Relaxed structures from a DFT study of Re on Mo's site in free-standing monolayer MoSi2N4

They can include metastable forms and reference structures, such as a clean host or a free molecule. Learned potentials proposed many of the starting structures, and made any amorphous part.

A slab (Mo35N144ReSi72, charge +1), relaxed in HSE06:
252
Lattice="17.2989 0 0 -8.6494 14.9813 0 0 0 23" pbc="T T F"
N 1.441 0.832 8.04
N 4.324 0.833 8.04
N 7.208 0.833 8.04
N 10.091 0.833 8.041
N 12.974 0.833 8.041
N 15.857 0.832 8.04
N 2.883 3.329 8.04
N 5.766 3.329 8.04
N 8.649 3.329 8.04
N 11.532 3.329 8.04
N 14.415 3.329 8.041
N -1.442 5.824 8.043
N 1.441 5.824 8.043
N 4.325 5.826 8.04
N 7.208 5.826 8.04
N 10.091 5.826 8.04
N 12.974 5.826 8.041
N -2.884 8.323 8.041
N 0 8.322 8.042
N 2.883 8.323 8.041
N 5.766 8.323 8.04
N 8.649 8.323 8.039
N 11.532 8.323 8.04
N -4.327 10.821 8.043
N -1.442 10.82 8.042
N 1.442 10.82 8.042
N 4.326 10.821 8.043
N 7.208 10.82 8.04
N 10.09 10.82 8.04
N -2.885 13.318 8.043
N 0 13.317 8.041
N 2.885 13.318 8.043
N 8.649 13.317 8.039
N 0 3.325 8.052
N -5.77 13.319 8.051
N 5.77 13.319 8.051
Si 0 1.663 8.52
Si 2.887 1.667 8.528
Si 5.768 1.666 8.53
Si 8.649 1.665 8.531
Si 11.53 1.666 8.531
Si 14.412 1.667 8.529
Si -1.445 4.162 8.533
Si 1.444 4.162 8.533
Si 4.327 4.163 8.531
Si 7.209 4.162 8.531
Si 10.09 4.162 8.531
Si 12.972 4.163 8.531
Si -2.884 6.659 8.532
Si 0 6.659 8.533
Si 2.884 6.659 8.532
Si 5.767 6.658 8.531
Si 8.649 6.657 8.531
Si 11.532 6.658 8.531
Si -4.325 9.154 8.532
Si -1.442 9.155 8.532
Si 1.442 9.155 8.533
Si 4.325 9.154 8.532
Si 7.208 9.153 8.53
Si 10.091 9.153 8.53
Si -5.767 11.649 8.532
Si 5.767 11.649 8.533
Si 8.649 11.648 8.527
Si -2.883 11.652 8.532
Si 0 11.652 8.532
Si 2.883 11.652 8.533
Si -7.21 14.15 8.519
Si -1.441 14.15 8.532
Si 1.441 14.15 8.532
Si 7.209 14.15 8.521
Si -4.323 14.151 8.532
Si 4.323 14.151 8.533
N 0 1.646 10.273
N 2.881 1.663 10.268
N 5.765 1.665 10.268
N 8.649 1.665 10.269
N 11.534 1.665 10.269
N 14.418 1.663 10.269
N -1.442 4.155 10.272
N 1.441 4.155 10.271
N 4.324 4.16 10.269
N 7.208 4.161 10.269
N 10.091 4.161 10.269
N 12.974 4.16 10.269
N -2.884 6.656 10.27
N 0 6.655 10.27
N 2.883 6.656 10.269
N 5.766 6.658 10.269
N 8.649 6.658 10.268
N 11.532 6.658 10.269
N -4.327 9.156 10.269
N -1.442 9.155 10.27
N 1.442 9.155 10.27
N 4.326 9.156 10.269
N 7.209 9.156 10.268
N 10.09 9.156 10.268
N -5.772 11.655 10.27
N -2.886 11.653 10.269
N 0 11.653 10.269
N 2.886 11.654 10.27
N 5.771 11.655 10.271
N 8.649 11.655 10.267
N -7.224 14.158 10.273
N -4.33 14.152 10.271
N -1.443 14.15 10.269
N 1.443 14.15 10.27
N 4.33 14.152 10.271
N 7.224 14.158 10.273
Re 0 0 11.5
Mo 2.88 0.001 11.5
Mo 5.765 0.002 11.5
Mo 8.649 0.001 11.5
Mo 11.534 0.002 11.5
Mo 14.419 0.002 11.5
Mo 1.441 2.493 11.5
Mo 4.325 2.497 11.5
Mo 7.208 2.497 11.5
Mo 10.091 2.497 11.5
Mo 12.974 2.497 11.5
Mo 15.857 2.493 11.501
Mo 0 4.991 11.5
Mo 2.884 4.992 11.5
Mo 5.766 4.994 11.5
Mo 8.649 4.994 11.5
Mo 11.532 4.994 11.5
Mo 14.415 4.992 11.5
Mo -4.326 7.49 11.5
Mo -1.442 7.489 11.5
Mo 1.442 7.489 11.5
Mo 4.325 7.49 11.5
Mo 7.208 7.49 11.5
Mo 10.091 7.49 11.5
Mo -2.884 9.988 11.5
Mo 0 9.988 11.5
Mo 2.884 9.988 11.5
Mo 5.768 9.988 11.5
Mo 8.649 9.988 11.499
Mo 11.53 9.988 11.499
Mo -4.327 12.486 11.499
Mo -1.443 12.485 11.5
Mo 1.442 12.485 11.5
Mo 4.327 12.486 11.5
Mo 7.211 12.487 11.499
Mo 10.088 12.487 11.499
N 0 1.646 12.727
N 2.881 1.663 12.732
N 5.765 1.665 12.731
N 8.649 1.665 12.731
N 11.534 1.665 12.732
N 14.418 1.663 12.732
N -1.442 4.155 12.729
N 1.441 4.155 12.729
N 4.324 4.16 12.731
N 7.208 4.161 12.731
N 10.091 4.161 12.731
N 12.974 4.16 12.732
N -2.884 6.657 12.731
N 0 6.656 12.73
N 2.883 6.656 12.731
N 5.767 6.658 12.731
N 8.649 6.659 12.731
N 11.532 6.658 12.731
N -4.327 9.156 12.73
N -1.442 9.155 12.73
N 1.442 9.155 12.73
N 4.326 9.156 12.73
N 7.209 9.156 12.731
N 10.09 9.156 12.731
N -5.771 11.655 12.728
N -2.886 11.653 12.73
N 0 11.653 12.73
N 2.886 11.654 12.73
N 5.771 11.656 12.729
N 8.649 11.655 12.731
N -7.223 14.158 12.726
N -4.33 14.152 12.728
N -1.443 14.15 12.73
N 1.443 14.15 12.731
N 4.33 14.152 12.729
N 7.223 14.158 12.727
Si 0 1.662 14.48
Si 2.887 1.666 14.472
Si 5.769 1.666 14.469
Si 8.649 1.665 14.469
Si 11.53 1.666 14.47
Si 14.412 1.666 14.472
Si -1.444 4.162 14.467
Si 1.444 4.162 14.468
Si 4.327 4.163 14.469
Si 7.209 4.162 14.469
Si 10.09 4.162 14.469
Si 12.972 4.162 14.47
Si -2.884 6.658 14.468
Si 0 6.658 14.467
Si 2.884 6.658 14.468
Si 5.767 6.658 14.469
Si 8.649 6.657 14.469
Si 11.532 6.658 14.469
Si -4.325 9.154 14.468
Si -1.442 9.155 14.467
Si 1.442 9.155 14.467
Si 4.325 9.154 14.468
Si 7.208 9.153 14.469
Si 10.091 9.152 14.469
Si -5.767 11.649 14.466
Si 5.767 11.65 14.467
Si 8.649 11.648 14.472
Si -2.883 11.652 14.467
Si 0 11.652 14.467
Si 2.883 11.652 14.467
Si -7.209 14.15 14.479
Si -1.441 14.15 14.468
Si 1.441 14.15 14.468
Si -4.323 14.151 14.467
Si 4.323 14.151 14.467
Si 7.209 14.15 14.479
N 0 3.325 14.949
N -5.77 13.319 14.948
N 5.77 13.319 14.949
N 1.441 0.832 14.96
N 4.325 0.832 14.959
N 7.208 0.832 14.959
N 10.091 0.832 14.96
N 12.975 0.833 14.96
N 15.857 0.832 14.96
N 2.883 3.329 14.959
N 5.766 3.329 14.96
N 8.649 3.329 14.96
N 11.532 3.329 14.961
N 14.415 3.328 14.96
N -1.442 5.824 14.957
N 1.441 5.824 14.957
N 4.325 5.826 14.96
N 7.208 5.826 14.96
N 10.091 5.826 14.96
N 12.974 5.826 14.96
N -2.884 8.323 14.958
N 0 8.322 14.958
N 2.883 8.323 14.958
N 5.766 8.323 14.959
N 8.649 8.323 14.96
N 11.532 8.323 14.959
N -4.326 10.821 14.957
N -1.442 10.82 14.958
N 1.442 10.82 14.958
N 4.326 10.821 14.957
N 7.208 10.82 14.959
N 10.091 10.82 14.959
N -2.885 13.318 14.957
N 0 13.317 14.959
N 2.885 13.318 14.957
N 8.649 13.317 14.96

A slab (Mo35N144ReSi72, net moment 1 μB), relaxed in HSE06:
252
Lattice="17.2989 0 0 -8.6494 14.9813 0 0 0 23" pbc="T T F"
N 1.441 0.832 8.041
N 4.325 0.833 8.039
N 7.208 0.832 8.038
N 10.091 0.832 8.039
N 12.974 0.833 8.039
N 15.858 0.832 8.042
N 2.883 3.329 8.039
N 5.766 3.329 8.039
N 8.649 3.329 8.038
N 11.532 3.329 8.039
N 14.415 3.329 8.039
N -1.441 5.824 8.041
N 1.441 5.824 8.041
N 4.325 5.826 8.038
N 7.208 5.826 8.038
N 10.091 5.826 8.038
N 12.974 5.826 8.039
N -2.883 8.323 8.039
N 0 8.322 8.039
N 2.883 8.323 8.039
N 5.766 8.323 8.038
N 8.649 8.323 8.038
N 11.533 8.323 8.038
N -4.326 10.821 8.04
N -1.442 10.82 8.039
N 1.442 10.82 8.039
N 4.326 10.821 8.041
N 7.208 10.82 8.039
N 10.091 10.82 8.039
N -5.77 13.319 8.05
N -2.885 13.317 8.04
N 0 13.317 8.039
N 2.885 13.317 8.041
N 8.649 13.317 8.041
N 0 3.325 8.051
N 5.77 13.319 8.05
Si 0 1.663 8.532
Si 2.886 1.667 8.535
Si 5.768 1.666 8.537
Si 8.649 1.665 8.537
Si 11.53 1.666 8.538
Si 14.412 1.667 8.535
Si -1.444 4.163 8.54
Si 1.444 4.163 8.54
Si 4.327 4.163 8.537
Si 7.208 4.162 8.537
Si 10.09 4.162 8.537
Si 12.972 4.163 8.537
Si -2.884 6.659 8.537
Si 0 6.659 8.539
Si 2.884 6.659 8.537
Si 5.767 6.658 8.537
Si 8.649 6.658 8.537
Si 11.532 6.658 8.537
Si -4.325 9.155 8.537
Si -1.442 9.155 8.537
Si 1.441 9.155 8.537
Si 4.325 9.154 8.537
Si 7.208 9.153 8.537
Si 10.091 9.153 8.537
Si -5.767 11.65 8.539
Si 5.767 11.649 8.539
Si 8.649 11.648 8.534
Si -2.883 11.652 8.538
Si 0 11.652 8.537
Si 2.883 11.652 8.539
Si -7.21 14.15 8.532
Si -1.441 14.149 8.537
Si 1.441 14.149 8.537
Si 7.209 14.15 8.532
Si -4.323 14.151 8.539
Si 4.322 14.151 8.539
N 0 1.651 10.279
N 2.882 1.664 10.27
N 5.768 1.664 10.271
N 8.649 1.666 10.27
N 11.531 1.664 10.271
N 14.417 1.664 10.27
N -1.444 4.158 10.273
N 1.443 4.157 10.273
N 4.325 4.163 10.271
N 7.207 4.161 10.27
N 10.092 4.161 10.27
N 12.974 4.163 10.271
N -2.882 6.657 10.271
N 0 6.659 10.272
N 2.882 6.658 10.271
N 5.768 6.657 10.27
N 8.649 6.659 10.27
N 11.531 6.657 10.27
N -4.325 9.156 10.27
N -1.443 9.154 10.27
N 1.443 9.155 10.271
N 4.325 9.156 10.27
N 7.206 9.154 10.271
N 10.092 9.154 10.27
N -5.771 11.653 10.272
N -2.883 11.652 10.271
N 0 11.653 10.27
N 2.883 11.652 10.272
N 5.77 11.653 10.273
N 8.649 11.653 10.269
N -1.443 14.149 10.27
N 1.443 14.149 10.271
N -7.22 14.156 10.278
N -4.327 14.152 10.273
N 4.327 14.153 10.273
N 7.22 14.156 10.279
Re 0 0 11.5
Mo 2.886 0.004 11.5
Mo 5.767 0 11.5
Mo 8.649 0 11.5
Mo 11.531 0 11.5
Mo 14.413 0.005 11.5
Mo 1.447 2.497 11.5
Mo 4.326 2.498 11.5
Mo 7.208 2.498 11.5
Mo 10.09 2.498 11.5
Mo 12.973 2.498 11.5
Mo 15.852 2.497 11.5
Mo -2.884 4.995 11.5
Mo 0 4.993 11.5
Mo 2.883 4.995 11.5
Mo 5.767 4.994 11.5
Mo 8.649 4.994 11.5
Mo 11.531 4.994 11.5
Mo -4.325 7.491 11.5
Mo -1.442 7.491 11.5
Mo 1.442 7.491 11.5
Mo 4.325 7.491 11.5
Mo 7.208 7.49 11.5
Mo 10.09 7.49 11.5
Mo -5.765 9.987 11.499
Mo -2.883 9.987 11.5
Mo 0 9.988 11.5
Mo 2.883 9.987 11.5
Mo 5.765 9.987 11.5
Mo 8.649 9.986 11.499
Mo -4.325 12.485 11.5
Mo -1.441 12.485 11.5
Mo 1.441 12.485 11.5
Mo 4.325 12.485 11.5
Mo 7.211 12.48 11.5
Mo 10.088 12.48 11.499
N 0 1.65 12.721
N 2.882 1.664 12.73
N 5.768 1.664 12.729
N 8.649 1.666 12.73
N 11.531 1.664 12.73
N 14.417 1.664 12.73
N -1.443 4.157 12.727
N 1.443 4.158 12.727
N 4.325 4.163 12.729
N 7.207 4.161 12.73
N 10.092 4.161 12.73
N 12.974 4.163 12.73
N -2.882 6.658 12.73
N 0 6.659 12.728
N 2.882 6.657 12.73
N 5.768 6.658 12.729
N 8.649 6.659 12.73
N 11.531 6.658 12.729
N -4.325 9.157 12.729
N -1.443 9.155 12.729
N 1.443 9.155 12.729
N 4.325 9.157 12.729
N 7.206 9.154 12.729
N 10.092 9.154 12.729
N -5.771 11.652 12.727
N -2.883 11.652 12.728
N 0 11.654 12.729
N 2.883 11.652 12.728
N 5.771 11.653 12.727
N 8.649 11.653 12.73
N -1.443 14.149 12.729
N 1.443 14.149 12.73
N -7.22 14.156 12.721
N -4.327 14.152 12.727
N 4.327 14.153 12.727
N 7.22 14.156 12.721
Si 0 1.663 14.468
Si 2.886 1.666 14.465
Si 5.768 1.666 14.462
Si 8.649 1.665 14.463
Si 11.53 1.666 14.463
Si 14.412 1.666 14.465
Si -1.444 4.162 14.461
Si 1.444 4.162 14.461
Si 4.327 4.163 14.463
Si 7.208 4.162 14.463
Si 10.09 4.162 14.463
Si 12.972 4.163 14.463
Si -2.884 6.659 14.463
Si 0 6.659 14.461
Si 2.884 6.659 14.463
Si 5.767 6.658 14.463
Si 8.649 6.657 14.463
Si 11.532 6.658 14.463
Si -4.325 9.154 14.462
Si -1.442 9.155 14.462
Si 1.441 9.155 14.462
Si 4.325 9.155 14.463
Si 7.208 9.153 14.462
Si 10.091 9.153 14.462
Si -5.767 11.649 14.46
Si 5.767 11.65 14.46
Si 8.649 11.648 14.465
Si -2.883 11.652 14.461
Si 0 11.652 14.462
Si 2.883 11.652 14.461
Si -7.209 14.15 14.467
Si -1.441 14.149 14.463
Si 1.441 14.149 14.463
Si 7.209 14.15 14.467
Si -4.323 14.151 14.46
Si 4.322 14.151 14.461
N 0 3.325 14.95
N -5.77 13.318 14.949
N 5.769 13.319 14.949
N 1.441 0.832 14.958
N 4.325 0.833 14.961
N 7.208 0.832 14.961
N 10.091 0.832 14.962
N 12.974 0.833 14.961
N 15.857 0.832 14.958
N 2.883 3.329 14.961
N 5.766 3.329 14.961
N 8.649 3.329 14.962
N 11.532 3.329 14.962
N 14.415 3.329 14.961
N -1.441 5.824 14.96
N 1.441 5.824 14.959
N 4.325 5.826 14.962
N 7.208 5.826 14.962
N 10.091 5.826 14.962
N 12.974 5.826 14.962
N -2.883 8.323 14.961
N 0 8.322 14.961
N 2.883 8.323 14.961
N 5.766 8.323 14.961
N 8.649 8.323 14.961
N 11.533 8.323 14.961
N -4.326 10.821 14.959
N -1.442 10.82 14.961
N 1.442 10.82 14.961
N 4.326 10.821 14.959
N 7.208 10.82 14.96
N 10.091 10.819 14.96
N -2.885 13.317 14.959
N 0 13.317 14.961
N 2.885 13.317 14.959
N 8.649 13.318 14.958

A slab (Mo35N144ReSi72, charge -1, net moment 2 μB), relaxed in r2SCAN+rVV10:
252
Lattice="17.3378 0 0 -8.6689 15.015 0 0 0 23" pbc="T T F"
N 1.444 0.834 8.027
N 4.334 0.834 8.024
N 7.224 0.834 8.023
N 10.113 0.834 8.023
N 13.003 0.834 8.024
N 15.893 0.834 8.027
N 0 3.332 8.036
N 2.89 3.337 8.024
N 5.779 3.337 8.023
N 8.669 3.337 8.023
N 11.558 3.337 8.023
N 14.448 3.337 8.025
N -1.445 5.837 8.025
N 1.444 5.837 8.025
N 4.334 5.839 8.023
N 7.224 5.839 8.023
N 10.113 5.839 8.023
N 13.003 5.839 8.023
N -2.89 8.342 8.023
N 0 8.341 8.023
N 2.889 8.342 8.023
N 5.779 8.342 8.023
N 8.669 8.341 8.023
N 11.558 8.342 8.023
N -4.336 10.845 8.025
N -1.446 10.844 8.023
N 1.445 10.844 8.023
N 4.335 10.845 8.025
N 7.224 10.844 8.024
N 10.113 10.844 8.024
N -5.784 13.349 8.036
N -2.892 13.347 8.025
N 0 13.347 8.023
N 2.891 13.347 8.025
N 5.783 13.349 8.036
N 8.669 13.347 8.027
Si 0 1.666 8.525
Si 2.893 1.67 8.527
Si 5.781 1.669 8.529
Si 8.669 1.669 8.528
Si 11.556 1.669 8.529
Si 14.444 1.67 8.528
Si -1.448 4.172 8.532
Si 1.447 4.172 8.531
Si 4.336 4.172 8.529
Si 7.225 4.171 8.528
Si 10.113 4.171 8.528
Si 13.001 4.172 8.529
Si -2.891 6.674 8.529
Si 0 6.674 8.53
Si 2.89 6.674 8.529
Si 5.779 6.673 8.528
Si 8.669 6.672 8.528
Si 11.558 6.673 8.528
Si -4.335 9.175 8.529
Si -1.445 9.176 8.528
Si 1.444 9.176 8.528
Si 4.334 9.175 8.529
Si 7.224 9.173 8.529
Si 10.114 9.173 8.529
Si -5.78 11.676 8.531
Si -2.89 11.678 8.53
Si 0 11.678 8.528
Si 2.889 11.678 8.53
Si 5.779 11.676 8.532
Si 8.669 11.674 8.527
Si -7.226 14.182 8.525
Si -4.333 14.182 8.531
Si -1.445 14.181 8.528
Si 1.444 14.181 8.529
Si 4.332 14.182 8.532
Si 7.226 14.182 8.525
N -0.001 1.65 10.267
N 2.89 1.669 10.258
N 5.78 1.669 10.258
N 8.669 1.668 10.258
N 11.557 1.669 10.258
N 14.447 1.669 10.259
N -1.446 4.169 10.261
N 1.444 4.169 10.261
N 4.335 4.171 10.258
N 7.224 4.171 10.258
N 10.113 4.171 10.258
N 13.002 4.171 10.258
N -2.89 6.673 10.258
N 0 6.673 10.259
N 2.89 6.674 10.258
N 5.779 6.673 10.258
N 8.669 6.672 10.258
N 11.558 6.673 10.258
N -4.335 9.175 10.258
N -1.445 9.176 10.258
N 1.444 9.176 10.258
N 4.334 9.175 10.258
N 7.224 9.175 10.258
N 10.113 9.175 10.258
N -5.782 11.679 10.261
N -2.89 11.678 10.259
N 0 11.678 10.258
N 2.89 11.679 10.259
N 5.781 11.679 10.261
N 8.669 11.677 10.258
N -7.24 14.19 10.267
N -4.337 14.182 10.261
N -1.445 14.181 10.258
N 1.444 14.181 10.258
N 4.336 14.182 10.261
N 7.239 14.19 10.267
Re -0.001 0 11.5
Mo 2.892 0.004 11.5
Mo 5.781 0 11.5
Mo 8.669 0 11.5
Mo 11.556 0 11.5
Mo 14.445 0.004 11.5
Mo 1.449 2.503 11.5
Mo 4.337 2.504 11.5
Mo 7.225 2.503 11.5
Mo 10.112 2.503 11.5
Mo 13 2.504 11.5
Mo 15.888 2.503 11.5
Mo -2.891 5.006 11.5
Mo 0 5.005 11.5
Mo 2.89 5.006 11.5
Mo 5.78 5.005 11.5
Mo 8.669 5.005 11.5
Mo 11.557 5.005 11.5
Mo -4.335 7.507 11.5
Mo -1.446 7.508 11.5
Mo 1.445 7.508 11.5
Mo 4.334 7.507 11.5
Mo 7.224 7.506 11.5
Mo 10.113 7.506 11.5
Mo -5.779 10.008 11.5
Mo -2.89 10.009 11.5
Mo 0 10.01 11.5
Mo 2.889 10.009 11.5
Mo 5.778 10.008 11.5
Mo 8.669 10.007 11.5
Mo -4.334 12.512 11.5
Mo -1.444 12.512 11.5
Mo 1.444 12.512 11.5
Mo 4.334 12.512 11.5
Mo 7.226 12.508 11.5
Mo 10.111 12.508 11.5
N -0.001 1.651 12.732
N 2.89 1.669 12.741
N 5.78 1.669 12.742
N 8.669 1.668 12.742
N 11.557 1.669 12.742
N 14.447 1.669 12.741
N -1.446 4.168 12.739
N 1.444 4.168 12.739
N 4.335 4.171 12.742
N 7.224 4.171 12.742
N 10.113 4.171 12.742
N 13.002 4.171 12.742
N -2.89 6.674 12.742
N 0 6.673 12.741
N 2.89 6.673 12.742
N 5.779 6.673 12.742
N 8.669 6.672 12.742
N 11.558 6.673 12.742
N -4.335 9.175 12.742
N -1.445 9.176 12.742
N 1.444 9.176 12.742
N 4.334 9.175 12.742
N 7.224 9.175 12.742
N 10.113 9.175 12.742
N -5.781 11.679 12.739
N -2.89 11.678 12.741
N 0 11.678 12.742
N 2.89 11.679 12.741
N 5.781 11.679 12.739
N 8.669 11.677 12.741
N -7.24 14.19 12.732
N -4.337 14.182 12.739
N -1.445 14.181 12.742
N 1.444 14.181 12.742
N 4.336 14.182 12.739
N 7.239 14.19 12.732
Si -0.001 1.666 14.474
Si 2.893 1.67 14.472
Si 5.781 1.669 14.471
Si 8.669 1.669 14.472
Si 11.556 1.669 14.471
Si 14.444 1.67 14.472
Si -1.448 4.172 14.468
Si 1.447 4.172 14.468
Si 4.336 4.172 14.471
Si 7.224 4.171 14.472
Si 10.113 4.171 14.472
Si 13.001 4.172 14.471
Si -2.891 6.674 14.471
Si 0 6.674 14.47
Si 2.89 6.674 14.471
Si 5.779 6.673 14.472
Si 8.669 6.672 14.472
Si 11.558 6.673 14.472
Si -4.335 9.175 14.471
Si -1.445 9.176 14.471
Si 1.444 9.176 14.472
Si 4.334 9.175 14.471
Si 7.224 9.173 14.471
Si 10.113 9.173 14.471
Si -5.78 11.676 14.468
Si -2.89 11.678 14.47
Si 0 11.678 14.471
Si 2.889 11.678 14.47
Si 5.779 11.676 14.468
Si 8.669 11.674 14.472
Si -7.226 14.182 14.474
Si -4.333 14.182 14.468
Si -1.444 14.181 14.471
Si 1.444 14.181 14.471
Si 4.332 14.183 14.468
Si 7.225 14.182 14.474
N 1.444 0.834 14.973
N 4.334 0.834 14.975
N 7.224 0.834 14.977
N 10.113 0.834 14.977
N 13.003 0.834 14.976
N 15.893 0.834 14.973
N -0.001 3.332 14.964
N 2.889 3.337 14.976
N 5.779 3.337 14.977
N 8.669 3.337 14.977
N 11.558 3.337 14.977
N 14.447 3.337 14.976
N -1.445 5.837 14.975
N 1.444 5.837 14.975
N 4.334 5.839 14.977
N 7.224 5.839 14.977
N 10.113 5.839 14.977
N 13.003 5.839 14.977
N -2.89 8.342 14.977
N 0 8.341 14.977
N 2.889 8.342 14.977
N 5.779 8.342 14.977
N 8.669 8.341 14.977
N 11.558 8.342 14.977
N -4.336 10.845 14.975
N -1.446 10.844 14.977
N 1.445 10.844 14.977
N 4.335 10.845 14.975
N 7.224 10.844 14.975
N 10.113 10.844 14.975
N -5.783 13.349 14.963
N -2.892 13.347 14.975
N 0 13.347 14.977
N 2.891 13.347 14.975
N 5.783 13.349 14.964
N 8.668 13.347 14.973
